Relaxed structures from a DFT study of the aqueous cleavage of the Si-N bond of Si(NH2)3-N(SiH3)2 (a cluster model of silicon nitride) by HCl; 3 further explicit waters, its parts already together

They can include metastable forms and fragments. Learned potentials proposed many of the starting structures.

The reactants' complex (1 Cl, 19 H, 4 N, 3 O and 3 Si atoms, singlet), relaxed in B3LYP-D4 in a continuum of water:
30
pbc="F F F"
N -0.935 1.114 -0.242
Si -0.693 -0.58 -0.333
N 1.125 -0.696 -0.248
N -1.095 -1.323 -1.792
N -1.369 -1.452 0.983
Si -1.363 -3.206 0.933
Si -2.111 -0.582 2.311
Cl 1.949 -0.281 -3.294
O 2.57 3.257 -0.4
O 0.736 2.408 -2.224
O 2.051 1.325 1.451
H -0.56 1.635 0.553
H -1.86 1.473 -0.48
H 1.541 -0.534 -1.199
H 1.454 -1.619 0.058
H -0.563 -1.124 -2.639
H -2.034 -1.66 -1.989
H -2.519 -3.74 0.172
H -1.421 -3.727 2.318
H -0.111 -3.663 0.283
H -3.28 0.208 1.853
H -2.564 -1.58 3.307
H -1.14 0.344 2.943
H 1.913 3.01 -1.103
H 2.277 2.067 0.832
H 2.332 4.158 -0.134
H 1.153 1.627 -2.66
H 0.103 1.998 -1.587
H 2.875 1.126 1.921
H 1.54 0.018 0.405

The products' complex (1 Cl, 19 H, 4 N, 3 O and 3 Si atoms, singlet), relaxed in B3LYP-D4 in a continuum of water:
30
pbc="F F F"
N -1.772 1.103 -0.597
Si -0.347 0.429 -1.295
N 0.597 -0.784 -0.477
N 0.765 1.845 -0.61
N -1.822 -0.496 2.023
Si -0.836 0.206 3.248
Si -2.377 -2.117 1.844
Cl -1.7 -1.337 -2.226
O 2.901 -1.223 -1.987
O 3.524 1.393 -1.43
O 0.147 0.834 -2.835
H -2.681 0.809 -0.943
H -1.787 2.086 -0.327
H 2.062 -1.144 -1.447
H 0.149 -1.691 -0.362
H 1.759 1.721 -0.889
H 0.476 2.759 -0.973
H -0.872 -0.673 4.444
H -1.326 1.561 3.618
H 0.585 0.364 2.825
H -3.666 -2.135 1.106
H -2.568 -2.704 3.194
H -1.432 -2.998 1.1
H 3.722 1.857 -2.257
H 3.448 -1.87 -1.515
H 1.008 -0.508 0.416
H -1.87 0.068 1.157
H 3.406 0.445 -1.689
H 0.747 1.921 0.412
H -0.24 0.279 -3.528

An intermediate (1 Cl, 19 H, 4 N, 3 O and 3 Si atoms, singlet), relaxed in B3LYP-D4 in a continuum of water:
30
pbc="F F F"
N 0.362 0.989 -2.025
Si -0.143 -0.04 -0.408
N -1.977 0.792 -0.595
N -0.761 -1.041 1.159
N 1.527 -0.75 -0.291
Si 2.645 -0.007 0.792
Si 1.903 -2.148 -1.226
Cl -3.736 0.027 2.096
O 0.289 1.321 0.549
O -1.383 1.997 2.699
O -0.732 -1.359 -1.374
H 1.081 1.673 -1.773
H 0.771 0.387 -2.745
H -1.924 1.814 -0.607
H -2.62 0.555 0.181
H -1.721 -0.838 1.49
H -0.143 -0.877 1.959
H 2.174 0.046 2.203
H 3.885 -0.838 0.82
H 3.09 1.356 0.399
H 3.353 -2.455 -1.06
H 1.698 -1.956 -2.688
H 1.18 -3.385 -0.823
H -0.296 1.567 1.297
H -2.189 1.44 2.577
H -2.46 0.508 -1.452
H -1.701 2.91 2.63
H -0.387 1.518 -2.483
H -0.727 -2.044 0.963
H -1.058 -1.16 -2.26
